Relaxed structures: amorphous SiO2/HfO2 with an oxide layer of 50% Eu and 50% Ta

Each slab has the added oxide between SiO2 below and HfO2 above. Learned potentials melted, quenched and relaxed it. DFT then relaxed only its middle, for up to 12 steps.

A slab (Eu4Hf24O112Si24Ta4), relaxed in r2SCAN:
168
Lattice="10.5 0 0 0 10.5 0 0 0 30" pbc="T T F"
O 2.104 0.169 5.542
O 1.002 2.716 5.479
O 2.278 7.878 5.501
O 9.487 4.816 5.596
O 1.642 5.239 5.608
O 3.65 2.209 5.744
O 10.461 9.365 5.803
Si 0.465 4.179 6.021
Si 2.14 1.703 6.094
Si 1.547 9.244 6.083
O 7.857 9.764 6.15
O 6.905 5.936 6.244
O 4.192 6.049 6.186
Si 2.596 6.413 6.206
O 9.032 7.354 6.187
O 5.622 3.816 6.343
O 6.033 1.217 6.516
Si 8.516 5.862 6.457
Si 9.152 8.893 6.615
Si 4.952 2.414 6.692
Si 5.515 5.344 6.859
Si 6.982 0.121 7.218
O 0.287 3.91 7.611
O 2.01 1.713 7.73
O 1.738 9.137 7.686
O 2.138 6.531 7.761
O 8.753 5.523 8.021
O 6.092 9.52 8.048
O 8.085 0.843 8.201
O 4.447 2.524 8.242
O 9.304 9.105 8.25
O 5.449 5.414 8.495
O 3.814 0.083 8.61
Si 2.284 7.912 8.583
Si 9.769 4.477 8.711
Si 3.244 1.565 8.772
O 3.886 8.082 8.832
Si 4.805 9.402 9.019
Si 8.892 10.326 9.272
O 8.932 3.343 9.528
O 0.174 5.322 9.721
O 1.571 7.808 10.005
O 10.154 0.63 10.073
Si 5.398 5.062 10.069
O 2.7 2.164 10.166
O 8.086 9.611 10.434
O 6.683 4.193 10.558
O 4.011 4.379 10.58
O 5.18 9.666 10.565
Si 8.144 3.63 10.923
O 5.507 6.44 10.906
Si 2.88 3.406 11.204
Si 0.172 5.128 11.307
Si 1.142 7.87 11.549
Si 0.118 0.269 11.601
O 1.522 4.254 11.596
O 0.149 9.146 11.649
O 9.2 4.585 11.743
O 7.915 2.431 11.971
O 0.202 6.597 11.958
Si 5.157 9.734 12.197
O 1.443 0.894 12.251
Eu 8.288 8.829 12.422
Si 5.562 6.807 12.474
O 3.305 2.721 12.608
O 2.294 7.875 12.613
O 3.939 0.175 12.685
O 9.388 0.475 12.698
O 4.831 8.204 12.665
O 6.572 10.076 12.847
O 7.129 6.888 12.977
Si 2.819 1.238 13.113
Si 8.667 1.834 13.285
O 4.909 5.742 13.536
O 10.014 2.693 13.724
Eu 2.765 6.475 14.127
O 9.868 8.421 14.138
O 7.75 1.736 14.578
O 2.611 1.292 14.716
O 1.31 4.796 14.691
Eu 6.98 5.604 14.759
O 9.009 5.062 14.935
Ta 10.36 3.813 15.198
O 3.765 8.253 15.239
Ta 10.406 8.567 15.826
O 1.429 7.326 15.896
O 6.824 7.074 16.319
O 8.793 9.679 16.343
O 1.264 9.884 16.304
O 0.88 2.729 16.57
Eu 7.739 1.238 16.719
Hf 2.365 1.33 16.685
Ta 2.85 8.409 16.759
O 9.013 3.245 16.873
O 9.468 7.205 16.934
O 6.392 9.915 17.207
Ta 7.62 8.415 17.303
O 3.916 2.433 17.355
O 3.534 10.121 17.492
O 3.835 7.011 17.604
Hf 10.155 2.808 18.435
O 1.307 1.502 18.616
O 1.254 7.974 18.619
O 8.969 1.219 18.659
O 6.316 1.465 18.739
O 0.423 4.859 18.828
Hf 10.124 6.778 18.852
O 6.315 8.147 18.883
O 8.823 8.472 18.878
Hf 5.107 10.104 18.881
O 5.719 4.809 18.977
Hf 4.793 2.869 19.067
Hf 4.809 6.693 19.296
O 3.983 1.044 19.821
O 3.953 8.643 19.796
O 8.576 3.314 19.987
O 3.14 3.443 20.019
O 8.531 6.291 20.043
Hf 7.716 1.35 20.315
O 3.157 6.255 20.292
Hf 2.112 1.419 20.397
Hf 1.742 4.794 20.423
Hf 7.258 4.771 20.428
Hf 2.115 8.233 20.399
Hf 7.624 8.513 20.519
O 6.166 10.055 20.711
O 0.695 6.66 20.848
O 1.355 10.065 20.835
O 0.788 2.998 20.894
O 6.114 3.009 20.888
O 6.086 6.576 20.949
O 8.634 10.158 20.853
O 2.032 1.319 22.53
O 7.279 1.315 22.518
O 2.035 4.816 22.536
O 7.282 4.822 22.52
O 2.033 8.312 22.529
O 7.281 8.313 22.524
O 4.753 1.307 22.718
O 10.008 1.317 22.719
O 4.758 4.81 22.727
O 10.009 4.814 22.724
O 4.756 8.308 22.724
O 10.007 8.315 22.718
Hf 0.626 3.065 23.018
Hf 5.869 3.059 23.002
Hf 0.627 6.565 23.015
Hf 5.875 6.56 23.012
Hf 0.624 10.064 23.009
Hf 5.87 10.06 23.007
Hf 3.288 1.306 24.114
Hf 8.535 1.314 24.103
Hf 3.291 4.807 24.12
Hf 8.536 4.814 24.107
Hf 3.288 8.306 24.115
Hf 8.539 8.314 24.106
O 1.996 3.059 24.493
O 4.44 3.054 24.537
O 7.244 3.066 24.469
O 9.684 3.063 24.539
O 1.996 6.566 24.492
O 4.44 6.556 24.542
O 7.246 6.565 24.485
O 9.685 6.566 24.533
O 1.997 10.064 24.481
O 4.439 10.056 24.54
O 7.244 10.07 24.476
O 9.685 10.064 24.532

A slab (Eu4Hf24O112Si24Ta4), relaxed in r2SCAN:
168
Lattice="10.5 0 0 0 10.5 0 0 0 30" pbc="T T F"
O 3.56 4.599 5.473
O 1.228 3.155 5.676
O 6.222 5.467 5.727
O 5.62 2.829 5.799
O 1.014 5.761 5.826
O 0.452 0.403 6.07
Si 5.069 4.354 6.119
Si 2.032 4.522 6.125
O 8.871 6.285 6.141
O 6.392 0.08 6.184
O 6.923 8.059 6.248
O 0.21 8.219 6.331
Si 7.275 6.494 6.482
Si 0.953 1.858 6.637
Si 10.4 6.647 6.627
Si 6.131 1.59 6.751
Si 10.399 9.663 7.003
Si 7.186 9.444 7.063
O 2.431 1.623 7.246
O 8.786 9.761 7.173
O 7.603 1.926 7.31
O 10.278 2.245 7.691
O 4.848 4.446 7.726
O 2.263 4.556 7.737
O 5.017 1.381 7.904
O 8.531 4.134 8.066
O 7.056 6.276 8.073
Si 8.781 2.547 8.198
O 0.083 6.417 8.237
Si 3.51 1.493 8.438
O 0.661 9.747 8.449
O 6.623 9.384 8.598
Si 3.548 4.322 8.695
Si 7.683 5.137 9.004
O 3.064 0.186 9.248
O 3.448 2.837 9.343
O 8.706 2.17 9.749
Si 10.313 6.079 9.775
Si 1.42 10.246 9.847
O 3.671 5.402 9.873
O 6.626 4.446 10.018
O 8.767 5.743 10.03
Si 6.689 9.496 10.217
O 0.779 4.93 10.37
O 1.231 1.259 10.505
O 10.32 9.89 10.649
O 0.003 7.407 10.7
O 7.912 8.476 10.658
O 5.179 9.271 10.818
O 7.197 0.397 10.861
O 2.268 9.186 10.926
Si 9.464 8.653 11.129
Si 8.175 1.641 11.168
Si 4.032 5.293 11.438
Si 6.519 4.116 11.614
Si 3.761 9.448 11.609
O 5.051 6.5 11.787
O 7.284 2.755 11.935
O 4.902 3.981 11.872
Si 0.575 1.524 11.953
Si 1.084 4.627 11.957
O 9.452 1.405 12.136
O 0.986 3.071 12.222
O 2.582 5.362 12.208
O 3.789 0.294 12.584
O 7.12 5.308 12.603
O 9.61 8.546 12.743
O 0.132 5.568 12.848
Eu 1.246 7.59 12.796
O 3.602 8.259 12.76
Si 6.121 6.524 13.035
O 1.252 0.61 13.137
O 6.558 8.04 13.454
Si 2.73 0.549 13.857
O 5.282 6.215 14.416
Hf 4.638 8.451 14.507
O 1.484 4.067 14.572
O 2.956 1.803 14.83
Eu 8.861 8.693 14.793
O 2.909 9.687 14.766
O 0.418 7.385 14.866
Eu 10.097 5.185 15.096
O 8.469 3.808 15.558
O 5.66 9.695 15.7
O 3.634 7.4 15.815
O 0.007 9.81 15.769
Ta 2.057 3.148 15.997
O 8.37 6.921 16.028
Hf 4.62 5.684 16.321
O 0.641 1.874 16.413
O 3.733 3.989 16.436
Eu 1.715 8.42 16.414
O 8.346 10.213 16.731
O 6.495 1.768 16.904
O 0.902 4.539 16.999
O 6.421 5.267 17.215
Ta 6.55 10.441 17.185
Ta 10.277 0.451 17.257
Hf 7.752 3.405 17.254
Ta 7.83 6.688 17.818
O 1.488 10.191 17.847
O 9.119 2.099 18.042
O 6.645 8.297 17.965
O 8.863 5.014 18.149
O 4.226 6.255 18.153
O 1.506 7.096 18.172
O 9.381 7.462 18.644
O 2.595 1.954 18.662
Hf 0.399 5.39 18.769
O 5.963 0.088 19.024
O 6.595 3.507 19.094
O 9.743 10.444 19.172
Hf 5.278 5.151 19.398
O 2.291 5.045 19.535
Hf 2.495 0.032 19.628
O 3.812 8.905 19.571
O 6.833 6.462 19.713
O 0.224 3.599 19.828
Hf 2.533 7.252 19.902
Hf 9.608 1.895 20.01
Hf 6.02 8.418 19.973
Hf 5.835 1.966 20.088
Hf 2.348 3.146 20.162
Hf 9.785 8.57 20.24
O 4.386 3.565 20.279
O 1.272 9.033 20.263
O 7.794 8.929 20.507
O 4.082 1.008 20.636
O 0.975 1.239 20.622
O 7.733 1.445 20.631
O 0.548 6.604 20.579
O 4.359 6.504 20.653
O 2.488 2.436 22.204
O 5.991 2.44 22.202
O 9.482 2.443 22.206
O 2.504 7.685 22.198
O 5.998 7.689 22.198
O 9.49 7.69 22.204
O 2.497 5.158 22.397
O 5.997 5.161 22.4
O 9.496 5.164 22.407
O 2.493 10.41 22.393
O 5.997 10.413 22.392
O 9.495 10.412 22.396
Hf 0.744 1.026 22.687
Hf 4.245 1.027 22.682
Hf 7.745 1.032 22.685
Hf 0.749 6.274 22.687
Hf 4.248 6.276 22.684
Hf 7.745 6.28 22.69
Hf 2.494 3.69 23.79
Hf 5.993 3.69 23.79
Hf 9.492 3.691 23.794
Hf 2.499 8.938 23.782
Hf 5.998 8.941 23.782
Hf 9.496 8.943 23.787
O 0.738 2.394 24.16
O 4.244 2.396 24.157
O 7.738 2.398 24.162
O 0.748 4.836 24.22
O 4.243 4.84 24.215
O 7.743 4.841 24.219
O 0.754 7.644 24.154
O 4.252 7.647 24.155
O 7.742 7.649 24.162
O 0.746 10.085 24.213
O 4.246 10.089 24.207
O 7.748 10.092 24.21

A slab (Eu4Hf24O112Si24Ta4), relaxed in r2SCAN:
168
Lattice="10.5 0 0 0 10.5 0 0 0 30" pbc="T T F"
O 8.038 7.598 5.488
O 9.515 9.741 5.51
O 1.297 8.131 5.573
O 1.598 0.231 5.737
O 1.614 5.299 5.69
O 8.597 4.931 5.873
O 2.584 2.646 5.987
O 6.602 9.758 5.966
Si 8.099 9.102 6.117
Si 0.568 9.525 6.071
O 4.185 0.449 6.448
Si 1.216 6.733 6.414
O 0.085 3.268 6.485
Si 1.607 3.85 6.495
Si 8.619 6.443 6.451
Si 2.69 1.112 6.57
Si 9.147 3.828 6.949
O 10.165 6.702 6.853
O 7.977 2.748 7.115
Si 5.559 10.349 7.106
O 2.138 6.81 7.749
O 8.351 9.051 7.729
O 0.426 9.484 7.697
O 7.773 6.522 7.824
O 6.371 1.012 7.853
O 2.039 4.202 8.014
O 2.243 1.185 8.139
O 9.152 0.88 8.315
Si 7.746 1.691 8.31
O 5.19 9.317 8.338
O 9.245 4.48 8.457
Si 9.56 9.828 8.485
Si 2.451 5.575 8.761
Si 8.066 5.465 9.005
O 4.051 5.562 9.007
O 6.657 4.666 9.084
Si 2.217 1.008 9.793
O 7.57 2.261 9.812
Si 5.289 4.988 9.925
Si 4.965 9.825 9.893
O 1.525 5.751 10.015
O 9.486 9.282 9.995
O 3.613 0.217 10.069
O 8.647 6.052 10.418
O 6.314 0.064 10.456
O 0.878 0.316 10.537
O 2.234 2.415 10.613
O 4.942 3.64 10.765
O 4.823 8.566 10.822
Si 7.245 1.254 11.023
O 5.593 6.146 11.014
Si 10.001 10.193 11.237
O 8.684 0.685 11.609
Si 1.887 6.003 11.552
Si 9.434 5.977 11.837
O 3.114 6.99 11.777
Si 4.713 7.293 11.763
O 0.447 6.57 12.015
Si 2.269 2.976 12.144
O 2.349 4.589 12.142
O 6.375 1.97 12.215
Si 5.184 3.183 12.332
O 9.438 4.435 12.346
O 10.209 9.265 12.539
O 3.72 2.537 12.803
O 8.682 6.974 12.924
O 0.88 2.638 12.974
O 5.334 7.488 13.229
O 5.649 4.37 13.273
Si 10.269 3.726 13.608
Si 9.5 8.289 13.683
O 4.623 10.044 13.846
Eu 6.688 0.368 14.207
O 0.684 4.878 14.258
Eu 6.759 6.017 14.268
O 8.269 9.083 14.356
O 2.823 7.563 14.498
O 9.149 3.245 14.651
O 0.031 7.721 14.778
Ta 4.336 8.58 14.944
O 6.239 2.346 15.006
Hf 1.5 6.289 15.259
O 5.487 7.178 15.708
O 8.344 0.839 16.038
O 6.079 9.767 16.02
Hf 7.852 2.673 16.175
O 2.94 5.087 16.235
O 8.09 6.616 16.156
Eu 4.548 3.336 16.304
O 6.183 4.791 16.303
O 3.624 9.114 16.633
Eu 8.259 9.134 16.688
O 0.646 5.84 17.01
O 6.261 2.386 17.492
Ta 6.026 6.38 17.458
Hf 9.244 5.789 17.575
O 8.683 3.795 17.789
Hf 5.143 9.579 17.818
O 6.581 8.171 17.951
O 1.22 3.258 18.188
Hf 2.26 5.135 18.197
O 4.351 6.465 18.31
O 9.518 7.838 18.294
O 4.405 0.827 18.479
O 3.84 3.8 18.503
O 7.455 5.987 18.666
O 1.85 0.1 18.803
O 7.007 0.139 18.783
O 9.913 0.175 18.802
O 1.931 7.243 18.836
Ta 0.715 1.792 19.194
Hf 0.735 8.856 19.198
Ta 6.007 1.8 19.262
O 9.715 5.509 19.626
O 6.292 3.683 19.703
O 4.423 9.019 19.711
Hf 8.348 3.983 19.998
Hf 3.336 0.225 20.232
O 9.781 2.444 20.16
Hf 3.545 7.201 20.221
O 2.513 5.243 20.323
Hf 8.519 7.191 20.263
Hf 8.477 10.471 20.273
Hf 4.289 4.07 20.498
O 9.89 8.805 20.633
O 7.42 1.737 20.7
O 1.926 1.82 20.674
O 4.617 1.889 20.662
O 7.364 8.858 20.728
O 4.918 5.859 20.769
O 2.127 8.969 20.776
O 7.576 5.546 20.951
O 3.289 0.204 22.382
O 8.54 0.204 22.387
O 3.287 3.704 22.384
O 8.539 3.704 22.388
O 3.29 7.204 22.381
O 8.541 7.203 22.387
O 0.761 0.204 22.575
O 6.012 0.204 22.579
O 0.759 3.705 22.579
O 6.01 3.702 22.578
O 0.761 7.205 22.578
O 6.014 7.203 22.578
Hf 1.875 1.955 22.866
Hf 7.127 1.954 22.871
Hf 1.875 5.455 22.865
Hf 7.126 5.452 22.869
Hf 1.877 8.954 22.863
Hf 7.128 8.954 22.868
Hf 4.54 0.202 23.968
Hf 9.792 0.202 23.97
Hf 4.538 3.701 23.969
Hf 9.79 3.703 23.973
Hf 4.54 7.203 23.966
Hf 9.79 7.204 23.971
O 3.244 1.956 24.341
O 8.496 1.956 24.346
O 3.243 5.458 24.34
O 8.494 5.455 24.345
O 3.245 8.957 24.338
O 8.495 8.956 24.344
O 0.438 1.952 24.392
O 5.686 1.953 24.396
O 0.437 5.454 24.393
O 5.684 5.452 24.391
O 0.438 8.954 24.391
O 5.686 8.952 24.391

A slab (Eu4Hf24O112Si24Ta4), relaxed in r2SCAN:
168
Lattice="10.5 0 0 0 10.5 0 0 0 30" pbc="T T F"
O 3.55 8.438 5.495
O 6.117 7.909 5.556
O 8.722 7.001 5.727
O 0.806 8.001 5.689
O 2.307 5.9 5.936
Si 2.321 7.546 6.117
O 5.354 0.035 6.154
O 6.654 5.325 6.197
Si 4.986 8.916 6.181
Si 7.18 6.887 6.287
O 6.625 2.439 6.558
Si 10.06 7.42 6.593
O 7.717 10.283 7.022
Si 6.469 0.862 7.079
O 0.992 3.598 7.13
Si 6.401 3.985 7.139
Si 1.484 5.181 7.184
O 0.138 6.085 7.354
O 9.618 8.591 7.645
O 4.889 4.062 7.709
O 2.421 7.739 7.731
O 7.299 7.582 7.772
O 4.834 8.659 7.787
Si 8.091 9.01 8.01
O 7.447 4.266 8.339
O 2.571 5.163 8.41
Si 1.266 2.675 8.464
O 0.709 1.144 8.577
Si 3.432 8.661 8.582
O 2.777 10.134 8.574
O 6.251 1.048 8.703
O 2.889 2.609 8.656
Si 3.678 4.028 8.776
Si 1.538 0.112 9.485
O 8.266 9.34 9.598
O 0.661 3.32 9.847
Si 7.391 4.438 9.933
O 0.469 9.546 10.029
O 3.473 8.102 10.089
O 9.775 7.271 10.233
Si 6.512 1.449 10.261
O 4.096 4.322 10.277
O 6.784 3.021 10.393
O 8.854 4.854 10.384
Si 9.588 8.856 10.457
O 6.365 5.534 10.565
O 2.272 0.756 10.75
O 5.168 1.005 11.032
O 7.691 0.852 11.238
Si 9.717 5.971 11.17
Si 4.993 5.115 11.349
Si 0.669 3.677 11.453
O 0.697 5.345 11.462
Si 3.71 7.925 11.682
O 4.31 6.455 11.907
O 4.744 9.105 12.086
O 9.359 9.084 12.102
Si 2.193 1.322 12.244
O 1.965 2.918 12.152
Si 4.895 0.174 12.397
O 9.921 3.326 12.388
O 8.938 6.369 12.544
O 5.188 4.096 12.562
O 2.429 8.082 12.7
O 0.972 0.482 12.901
Si 7.609 1.071 12.859
O 3.558 0.864 13.005
Si 10.201 10.072 13.247
O 7.263 2.583 13.265
O 6.237 0.244 13.372
O 9.015 0.667 13.531
Si 6.071 3.554 13.806
Ta 8.103 7.604 13.916
O 6.304 7.384 14.054
Eu 9.251 4.44 14.2
O 0.226 8.92 14.3
O 6.921 4.796 14.382
Ta 2.274 8.138 14.637
O 5.023 2.948 14.86
O 3.013 6.4 14.961
O 7.997 9.112 14.969
O 3.684 9.143 15.12
O 8.882 6.658 15.235
O 0.645 4.89 15.439
Eu 5.321 5.933 15.609
O 9.002 2.885 15.655
O 0.094 0.358 16.04
Eu 5.929 9.508 16.014
O 1.365 7.731 16.387
Eu 9.682 8.784 16.502
Ta 1.865 5.583 16.577
O 3.166 4.248 16.661
Ta 9.415 1.572 16.804
Hf 4.655 2.806 16.826
O 5.538 1.018 16.934
O 6.035 4.246 16.904
O 6.06 7.429 16.934
O 8.042 0.264 17.043
O 0.746 5.99 18.148
O 3.138 1.924 18.226
O 0.239 2.012 18.179
O 3.24 6.476 18.156
O 8.242 2.424 18.411
O 8.36 5.832 18.435
O 8.5 8.59 18.355
O 0.434 9.429 18.407
O 5.989 9.438 18.546
O 2.968 9.45 18.513
Hf 7.165 4.232 18.58
Hf 6.719 0.853 18.712
Hf 1.696 7.767 18.727
Hf 1.628 0.576 18.791
Hf 6.869 7.48 18.848
O 5.638 2.755 18.884
O 5.868 5.546 19.27
Hf 4.028 2.3 20.011
Hf 9.612 2.389 20.029
Hf 9.712 5.776 19.967
Hf 4.08 6.006 19.956
Hf 9.484 9.272 19.984
Hf 4.371 9.412 19.979
O 0.14 4.042 20.144
O 0.201 7.556 20.117
O 5.332 0.686 20.214
O 5.326 7.689 20.205
O 8.109 0.493 20.268
O 0.188 0.614 20.263
O 8.097 4.039 20.449
O 3.298 4.152 20.377
O 2.823 7.637 20.449
O 2.807 0.658 20.47
O 8.139 7.583 20.535
O 4.06 2.361 22.101
O 9.309 2.358 22.099
O 4.061 5.85 22.099
O 9.31 5.855 22.099
O 4.064 9.351 22.095
O 9.316 9.353 22.099
O 1.53 2.354 22.29
O 6.781 2.355 22.293
O 1.532 5.853 22.29
O 6.782 5.853 22.296
O 1.536 9.354 22.298
O 6.787 9.352 22.288
Hf 2.647 0.605 22.58
Hf 7.899 0.605 22.576
Hf 2.651 4.104 22.582
Hf 7.9 4.104 22.582
Hf 2.651 7.602 22.577
Hf 7.902 7.603 22.581
Hf 0.062 2.354 23.684
Hf 5.313 2.354 23.686
Hf 0.064 5.853 23.685
Hf 5.313 5.852 23.687
Hf 0.063 9.352 23.686
Hf 5.316 9.351 23.679
O 4.02 7.604 24.05
O 1.207 0.605 24.109
O 4.016 0.606 24.051
O 6.457 0.601 24.101
O 9.264 0.607 24.052
O 1.211 4.101 24.108
O 4.017 4.111 24.06
O 6.461 4.1 24.111
O 9.268 4.111 24.057
O 1.212 7.601 24.107
O 6.462 7.605 24.108
O 9.27 7.605 24.056

A slab (Eu4Hf24O112Si24Ta4), relaxed in r2SCAN:
168
Lattice="10.5 0 0 0 10.5 0 0 0 30" pbc="T T F"
O 10.174 3.996 5.418
O 0.719 6.55 5.486
O 10.313 9.225 5.579
O 7.575 3.194 5.72
O 9.475 1.37 5.809
O 2.319 4.42 5.796
O 6.128 1.006 5.896
Si 9.132 2.937 6.127
O 4.923 3.544 6.071
Si 0.816 5 6.05
Si 0.765 8.012 6.19
O 2.261 8.677 6.25
O 4.152 6.164 6.339
Si 6.217 2.586 6.397
Si 10.264 0.127 6.463
O 5.412 8.695 6.473
O 3.888 0.28 6.649
Si 3.755 4.588 6.569
O 1.303 0.606 6.679
Si 5.433 10.312 6.79
Si 2.505 10.096 7.052
Si 4.936 7.294 7.215
O 0.504 5.069 7.648
O 9.269 3.171 7.731
O 6.242 6.45 7.662
O 0.287 7.834 7.734
O 9.679 10.195 7.926
O 6.409 2.52 8.022
O 3.454 4.271 8.133
O 8.171 8.088 8.084
O 6.099 10.469 8.273
Si 9.75 4.507 8.516
O 4.032 7.667 8.519
Si 9.619 8.668 8.484
O 8.523 5.543 8.642
O 2.544 9.824 8.644
Si 7.463 6.754 8.655
Si 6.594 1.3 9.084
Si 3.169 3.412 9.509
O 3.37 1.761 9.56
O 8.005 1.014 9.882
O 9.983 4.398 10.084
Si 4.106 7.884 10.149
O 9.849 8.5 10.052
O 7.181 7.024 10.201
Ta 2.928 0.065 10.327
O 1.742 3.458 10.254
O 4.526 9.463 10.316
O 5.882 2.038 10.38
O 4.257 4.103 10.439
O 1.007 10.491 10.582
O 2.576 7.86 10.772
Si 0.346 3.488 11.061
O 4.915 6.868 11.118
O 10.02 2.114 11.2
Si 5.513 3.412 11.171
Si 10.415 9.466 11.194
O 6.551 4.668 11.295
Si 8.693 1.213 11.363
Si 6.433 6.308 11.446
O 9.177 10.238 11.858
O 2.855 9.935 12.242
Si 2.21 8.452 12.275
O 0.567 8.534 12.361
O 0.465 4.163 12.505
O 5.011 2.912 12.6
O 7.862 1.682 12.683
O 7.094 6.778 12.839
O 3.482 5.007 13.223
O 2.593 7.455 13.442
Si 4.109 3.575 13.762
Si 0.211 4.131 14.114
O 2.918 2.596 14.176
Si 2.658 6.024 14.161
Eu 8.685 6.909 14.29
Ta 7.569 1.156 14.542
O 9.262 4.761 14.498
O 5.814 1.093 14.631
O 1.212 5.378 14.609
O 0.387 2.682 14.766
O 5.088 3.964 14.988
O 7.997 9.954 15.321
O 3.322 6.302 15.586
O 7.855 2.536 15.788
O 7.557 5.983 15.788
Ta 1.989 2.063 15.908
O 3.349 0.894 16.184
Eu 5.393 5.935 16.199
Eu 5.134 2.258 16.516
Hf 8.334 4.369 16.605
O 2.794 3.499 16.732
O 1.28 7.731 16.942
O 9.014 7.878 16.982
O 10.339 4.388 17.065
O 5.942 7.976 17.142
O 0.803 1.204 17.247
Hf 7.432 9.261 17.215
Eu 2.087 5.55 17.324
O 6.248 4.26 17.384
O 6.332 0.431 17.472
Ta 0.02 7.965 18.188
O 4.184 5.998 18.273
O 8.438 5.057 18.642
O 9.138 9.787 18.622
O 4.245 2.32 18.833
O 4.07 9.635 18.882
Hf 0.166 0.704 19.005
O 9.485 2.389 19.036
O 0.386 6.297 18.984
O 6.615 2.481 19.148
Hf 10.354 4.233 19.065
Hf 5.017 7.732 19.051
Hf 5.54 0.666 19.329
O 1.746 3.8 19.38
Hf 5.585 4.303 19.378
O 6.652 9.08 19.352
O 1.066 9.203 19.364
O 6.284 6.331 19.77
O 1.72 0.988 20.215
Hf 2.988 2.603 20.366
Hf 2.832 9.641 20.436
Hf 8.038 2.452 20.516
Hf 8.071 5.857 20.489
Hf 8.213 9.583 20.525
O 6.954 0.683 20.774
O 8.99 7.708 20.78
O 4.008 7.971 20.816
O 4.143 0.721 20.946
O 9.477 0.667 20.915
O 4.24 4.096 20.877
O 6.95 4.184 20.869
O 9.474 4.28 20.935
O 2.94 2.495 22.577
O 8.191 2.497 22.582
O 2.931 5.981 22.58
O 8.181 5.981 22.582
O 2.938 9.485 22.579
O 8.19 9.485 22.58
O 0.214 2.487 22.772
O 5.465 2.49 22.774
O 0.208 5.983 22.776
O 5.457 5.989 22.781
O 0.214 9.482 22.768
O 5.46 9.486 22.775
Hf 4.35 0.739 23.063
Hf 9.601 0.734 23.062
Hf 4.344 4.238 23.067
Hf 9.591 4.234 23.067
Hf 4.344 7.736 23.067
Hf 9.596 7.732 23.064
Hf 1.681 2.486 24.16
Hf 6.932 2.489 24.164
Hf 1.677 5.982 24.163
Hf 6.928 5.987 24.167
Hf 1.68 9.482 24.159
Hf 6.93 9.486 24.161
O 2.972 0.738 24.528
O 8.224 0.739 24.528
O 2.968 4.235 24.538
O 8.218 4.238 24.543
O 2.968 7.734 24.535
O 8.22 7.734 24.533
O 0.533 0.732 24.587
O 5.784 0.738 24.59
O 0.526 4.233 24.593
O 5.777 4.238 24.596
O 0.529 7.735 24.592
O 5.779 7.741 24.597
